Relaxed structures: Cs2MnF2Cl4

In Cs2MnF2Cl4, a fraction x of the Cs atoms was replaced by K. Every composition used one cell of 9 atoms with 2 of these sites, and the atoms and the lattice relaxed.

Cs2MnF2Cl4 (I4/mmm), spin-polarized, relaxed in WC (GPAW):
{"group": "I4/mmm", "cell": {"a": 6.911, "c": 10.19}, "sites": [["Cl", "8h", 0.2326, 0.2326, 0], ["Cs", "4d", 0, 0.5, 0.25], ["F", "4e", 0, 0, 0.1779], ["Mn", "2a", 0, 0, 0]]}

Cs2MnF2Cl4 (I4/mmm), spin-polarized, relaxed in r2SCAN+rVV10 (our DFT code):
{"group": "I4/mmm", "cell": {"a": 6.779, "c": 10.289}, "sites": [["Cl", "8h", 0.2381, 0.2381, 0], ["Cs", "4d", 0, 0.5, 0.25], ["F", "4e", 0, 0, 0.1756], ["Mn", "2a", 0, 0, 0]]}

Cs2MnF2Cl4 (I4/mmm), spin-polarized, relaxed in rMS-RPBEl (VASP):
{"group": "I4/mmm", "cell": {"a": 7.544, "c": 10.723}, "sites": [["Cl", "8h", 0.2168, 0.2168, 0], ["Cs", "4d", 0, 0.5, 0.25], ["F", "4e", 0, 0, 0.1695], ["Mn", "2a", 0, 0, 0]]}

Cs2MnF2Cl4 (I4/mmm), spin-polarized, relaxed in PBEsol+U (SIESTA):
{"group": "I4/mmm", "cell": {"a": 6.776, "c": 10.207}, "sites": [["Cl", "8h", 0.2406, 0.2406, 0], ["Cs", "4d", 0, 0.5, 0.25], ["F", "4e", 0, 0, 0.1782], ["Mn", "2a", 0, 0, 0]]}

CsKMnF2Cl4 (I-4m2), spin-polarized, unstable to distortion according to a learned potential, relaxed in PBEsol (our DFT code):
{"group": "I-4m2", "cell": {"a": 6.81, "c": 9.712}, "sites": [["Cl", "8g", 0.2355, 0.2355, 0], ["Cs", "2c", 0, 0.5, 0.25], ["F", "4e", 0, 0, 0.1852], ["K", "2d", 0, 0.5, 0.75], ["Mn", "2a", 0, 0, 0]]}

CsKMnF2Cl4 (I-4m2), spin-polarized, unstable to distortion according to a learned potential, relaxed in r2SCAN (our DFT code):
{"group": "I-4m2", "cell": {"a": 6.879, "c": 9.811}, "sites": [["Cl", "8g", 0.2353, 0.2353, 0], ["Cs", "2c", 0, 0.5, 0.25], ["F", "4e", 0, 0, 0.1834], ["K", "2d", 0, 0.5, 0.75], ["Mn", "2a", 0, 0, 0]]}

CsKMnF2Cl4 (I-4m2), spin-polarized, unstable to distortion according to a learned potential, relaxed in WC (GPAW):
{"group": "I-4m2", "cell": {"a": 6.834, "c": 9.746}, "sites": [["Cl", "8g", 0.2352, 0.2352, 0], ["Cs", "2c", 0, 0.5, 0.25], ["F", "4e", 0, 0, 0.1857], ["K", "2d", 0, 0.5, 0.75], ["Mn", "2a", 0, 0, 0]]}

CsKMnF2Cl4 (I-4m2), spin-polarized, unstable to distortion according to a learned potential, relaxed in r2SCAN+rVV10 (our DFT code):
{"group": "I-4m2", "cell": {"a": 6.752, "c": 9.691}, "sites": [["Cl", "8g", 0.2391, 0.2391, 0], ["Cs", "2c", 0, 0.5, 0.25], ["F", "4e", 0, 0, 0.1859], ["K", "2d", 0, 0.5, 0.75], ["Mn", "2a", 0, 0, 0]]}

CsKMnF2Cl4 (I-4m2), spin-polarized, unstable to distortion according to a learned potential, relaxed in rMS-RPBEl (VASP):
{"group": "I-4m2", "cell": {"a": 7.381, "c": 10.202}, "sites": [["Cl", "8g", 0.2213, 0.2213, 0], ["Cs", "2d", 0, 0.5, 0.75], ["F", "4e", 0, 0, 0.178], ["K", "2c", 0, 0.5, 0.25], ["Mn", "2a", 0, 0, 0]]}

CsKMnF2Cl4 (I-4m2), spin-polarized, unstable to distortion according to a learned potential, relaxed in PBEsol+U (SIESTA):
{"group": "I-4m2", "cell": {"a": 6.731, "c": 9.726}, "sites": [["Cl", "8g", 0.2421, 0.2421, 0], ["Cs", "2c", 0, 0.5, 0.25], ["F", "4e", 0, 0, 0.1866], ["K", "2d", 0, 0.5, 0.75], ["Mn", "2a", 0, 0, 0]]}

K2MnF2Cl4 (I4/mmm), spin-polarized, unstable to distortion according to a learned potential, relaxed in PBEsol (our DFT code):
{"group": "I4/mmm", "cell": {"a": 6.704, "c": 8.968}, "sites": [["Cl", "8h", 0.2391, 0.2391, 0], ["F", "4e", 0, 0, 0.2], ["K", "4d", 0, 0.5, 0.25], ["Mn", "2a", 0, 0, 0]]}

K2MnF2Cl4 (I4/mmm), spin-polarized, unstable to distortion according to a learned potential, relaxed in r2SCAN (our DFT code):
{"group": "I4/mmm", "cell": {"a": 6.773, "c": 8.93}, "sites": [["Cl", "8h", 0.2387, 0.2387, 0], ["F", "4e", 0, 0, 0.2009], ["K", "4d", 0, 0.5, 0.25], ["Mn", "2a", 0, 0, 0]]}

K2MnF2Cl4 (I4/mmm), spin-polarized, unstable to distortion according to a learned potential, relaxed in WC (GPAW):
{"group": "I4/mmm", "cell": {"a": 6.72, "c": 9.03}, "sites": [["Cl", "8h", 0.239, 0.239, 0], ["F", "4e", 0, 0, 0.1999], ["K", "4d", 0, 0.5, 0.25], ["Mn", "2a", 0, 0, 0]]}

K2MnF2Cl4 (I4/mmm), spin-polarized, unstable to distortion according to a learned potential, relaxed in rMS-RPBEl (VASP):
{"group": "I4/mmm", "cell": {"a": 7.195, "c": 9.515}, "sites": [["Cl", "8h", 0.2267, 0.2267, 0], ["F", "4e", 0, 0, 0.1906], ["K", "4d", 0, 0.5, 0.25], ["Mn", "2a", 0, 0, 0]]}
